Relaxed surfaces of CoRh2O4 (Fd-3m)

Miller indices refer to the conventional cell with roughly a = 8.5 Å. A slab's termination, or an adsorbate's site, needn't be the most stable one. Unless it was free, the lattice is the bulk crystal's, which may come from another functional.

A (111) slab with OH added as an adsorbate (8 Co, 1 H, 33 O and 16 Rh atoms, net moment 0.2 μB), relaxed in RPBE with the first 29 atoms held:
58
Lattice="6.1077 0 0 0 10.5788 0 0 0 24.3138" pbc="T T F"
Rh 4.581 2.644 5.827
Co 1.527 4.407 7.073
Co 4.581 9.696 7.138
O 4.581 0.99 7.22
O 3.143 3.47 7.212
O 6.018 3.47 7.212
O 1.527 0.877 7.39
O 1.527 6.2 7.38
O 4.581 6.174 7.391
O 0.044 8.794 7.377
O 3.01 8.794 7.377
Rh 0.013 1.755 8.414
Rh 3.041 1.755 8.414
Rh 4.581 4.423 8.408
Rh 3.059 7.048 8.402
Rh 6.102 7.048 8.402
Rh 1.527 9.702 8.407
O 4.581 2.646 9.527
O 1.527 7.932 9.543
O 0.111 0.076 9.622
O 2.943 0.076 9.622
O 1.527 2.505 9.618
O 3.174 5.346 9.617
O 5.988 5.346 9.617
O 4.581 7.807 9.618
Co 1.527 4.408 10.298
Co 4.581 9.698 10.294
Rh 1.527 0.877 10.914
Rh 4.581 6.176 10.904
Co 4.581 2.646 11.525
Co 1.529 7.938 11.525
O 0.123 1.706 12.201
O 2.931 1.711 12.204
O 4.578 4.552 12.202
O 3.167 6.983 12.192
O 5.997 6.979 12.193
O 1.529 9.826 12.198
O 1.525 4.412 12.293
O 4.582 9.698 12.272
Rh 0.004 0.003 13.415
Rh 3.054 0.004 13.416
Rh 1.527 2.636 13.414
Rh 3.062 5.301 13.411
Rh 6.097 5.301 13.408
Rh 4.583 7.929 13.408
O 1.528 0.877 14.419
O 4.582 6.179 14.431
O 3.097 8.834 14.432
O 6.07 8.832 14.433
O 4.584 0.845 14.451
O 0.103 3.604 14.608
O 2.93 3.626 14.634
O 1.526 6.049 14.605
Co 4.557 2.65 14.712
Co 1.53 7.925 14.671
Rh 1.462 4.278 16.037
H 5.82 5.62 17.151
O 0.328 4.919 17.438

A (111) slab with OH added as an adsorbate (8 Co, 1 H, 33 O and 16 Rh atoms, net moment 0.2 μB), relaxed in RPBE with the first 29 atoms held:
58
Lattice="6.1077 0 0 0 10.5788 0 0 0 24.3138" pbc="T T F"
Rh 4.581 2.644 5.827
Co 1.527 4.407 7.073
Co 4.581 9.696 7.138
O 4.581 0.99 7.22
O 3.143 3.47 7.212
O 6.018 3.47 7.212
O 1.527 0.877 7.39
O 1.527 6.2 7.38
O 4.581 6.174 7.391
O 0.044 8.794 7.377
O 3.01 8.794 7.377
Rh 0.013 1.755 8.414
Rh 3.041 1.755 8.414
Rh 4.581 4.423 8.408
Rh 3.059 7.048 8.402
Rh 6.102 7.048 8.402
Rh 1.527 9.702 8.407
O 4.581 2.646 9.527
O 1.527 7.932 9.543
O 0.111 0.076 9.622
O 2.943 0.076 9.622
O 1.527 2.505 9.618
O 3.174 5.346 9.617
O 5.988 5.346 9.617
O 4.581 7.807 9.618
Co 1.527 4.408 10.298
Co 4.581 9.698 10.294
Rh 1.527 0.877 10.914
Rh 4.581 6.176 10.904
Co 4.579 2.675 11.514
Co 1.53 7.941 11.529
O 0.111 1.718 12.172
O 2.952 1.716 12.189
O 4.573 4.545 12.214
O 3.171 6.976 12.195
O 5.981 7.009 12.185
O 1.522 9.831 12.201
O 1.53 4.424 12.287
O 4.571 9.711 12.268
Rh 3.056 0.025 13.414
Rh 6.085 0.03 13.41
Rh 1.519 2.648 13.357
Rh 6.103 5.334 13.413
Rh 4.572 7.945 13.415
Rh 3.05 5.312 13.451
O 1.517 0.896 14.403
O 4.568 0.883 14.428
O 0.055 3.6 14.441
O 4.58 6.198 14.435
O 3.098 8.873 14.446
O 6.039 8.882 14.446
O 1.518 6.169 14.462
Co 1.513 7.986 14.641
O 2.914 3.594 14.68
Co 4.534 2.601 15.179
Rh 1.289 3.297 15.956
O 5.579 2.875 16.893
H 5.603 2.096 17.474

A (111) slab with OH added as an adsorbate (8 Co, 1 H, 33 O and 16 Rh atoms, net moment 0.7 μB), relaxed in RPBE with the first 29 atoms held:
58
Lattice="6.1077 0 0 0 10.5788 0 0 0 24.3138" pbc="T T F"
Rh 4.581 2.644 5.827
Co 1.527 4.407 7.073
Co 4.581 9.696 7.138
O 4.581 0.99 7.22
O 3.143 3.47 7.212
O 6.018 3.47 7.212
O 1.527 0.877 7.39
O 1.527 6.2 7.38
O 4.581 6.174 7.391
O 0.044 8.794 7.377
O 3.01 8.794 7.377
Rh 0.013 1.755 8.414
Rh 3.041 1.755 8.414
Rh 4.581 4.423 8.408
Rh 3.059 7.048 8.402
Rh 6.102 7.048 8.402
Rh 1.527 9.702 8.407
O 4.581 2.646 9.527
O 1.527 7.932 9.543
O 0.111 0.076 9.622
O 2.943 0.076 9.622
O 1.527 2.505 9.618
O 3.174 5.346 9.617
O 5.988 5.346 9.617
O 4.581 7.807 9.618
Co 1.527 4.408 10.298
Co 4.581 9.698 10.294
Rh 1.527 0.877 10.914
Rh 4.581 6.176 10.904
Co 4.581 2.65 11.524
Co 1.527 7.938 11.528
O 0.12 1.712 12.196
O 2.934 1.712 12.196
O 4.581 4.554 12.211
O 3.166 6.979 12.194
O 5.995 6.979 12.194
O 1.527 9.828 12.203
O 1.527 4.416 12.288
O 4.581 9.704 12.268
Rh 3.057 0.011 13.415
Rh 6.104 0.011 13.415
Rh 1.527 2.636 13.4
Rh 3.06 5.304 13.416
Rh 6.101 5.304 13.416
Rh 4.581 7.937 13.407
O 1.527 0.884 14.406
O 4.581 6.187 14.424
O 3.106 8.845 14.443
O 6.056 8.845 14.443
O 4.581 0.873 14.451
O 0.151 3.619 14.631
O 2.903 3.619 14.631
O 1.527 6.049 14.632
Co 1.527 7.938 14.631
Co 4.581 2.689 14.697
Rh 1.527 4.391 16.051
O 1.527 5.283 17.718
H 1.527 6.259 17.684

A (111) slab (8 Co, 32 O and 16 Rh atoms), relaxed in RPBE with the first 29 atoms held:
56
Lattice="6.1077 0 0 0 10.5788 0 0 0 24.3138" pbc="T T F"
Rh 4.581 2.644 5.827
Co 1.527 4.407 7.073
Co 4.581 9.696 7.138
O 4.581 0.99 7.22
O 3.143 3.47 7.212
O 6.018 3.47 7.212
O 1.527 0.877 7.39
O 1.527 6.2 7.38
O 4.581 6.174 7.391
O 0.044 8.794 7.377
O 3.01 8.794 7.377
Rh 0.013 1.755 8.414
Rh 3.041 1.755 8.414
Rh 4.581 4.423 8.408
Rh 3.059 7.048 8.402
Rh 6.102 7.048 8.402
Rh 1.527 9.702 8.407
O 4.581 2.646 9.527
O 1.527 7.932 9.543
O 0.111 0.076 9.622
O 2.943 0.076 9.622
O 1.527 2.505 9.618
O 3.174 5.346 9.617
O 5.988 5.346 9.617
O 4.581 7.807 9.618
Co 1.527 4.408 10.298
Co 4.581 9.698 10.294
Rh 1.527 0.877 10.914
Rh 4.581 6.176 10.904
Co 4.581 2.646 11.519
Co 1.527 7.934 11.525
O 0.121 1.707 12.201
O 2.933 1.707 12.201
O 4.581 4.548 12.201
O 3.165 6.977 12.197
O 5.997 6.977 12.197
O 1.527 9.825 12.201
O 1.527 4.407 12.291
O 4.581 9.7 12.277
Rh 0.005 0.005 13.417
Rh 3.049 0.005 13.417
Rh 1.527 2.63 13.41
Rh 3.067 5.298 13.405
Rh 6.094 5.298 13.405
Rh 4.581 7.929 13.412
O 1.527 0.879 14.428
O 4.581 0.852 14.44
O 4.581 6.175 14.43
O 3.098 8.837 14.44
O 6.064 8.837 14.44
O 0.089 3.582 14.606
O 2.965 3.582 14.606
O 1.527 6.062 14.6
Co 4.581 2.646 14.746
Co 1.527 7.935 14.674
Rh 1.527 4.407 15.991
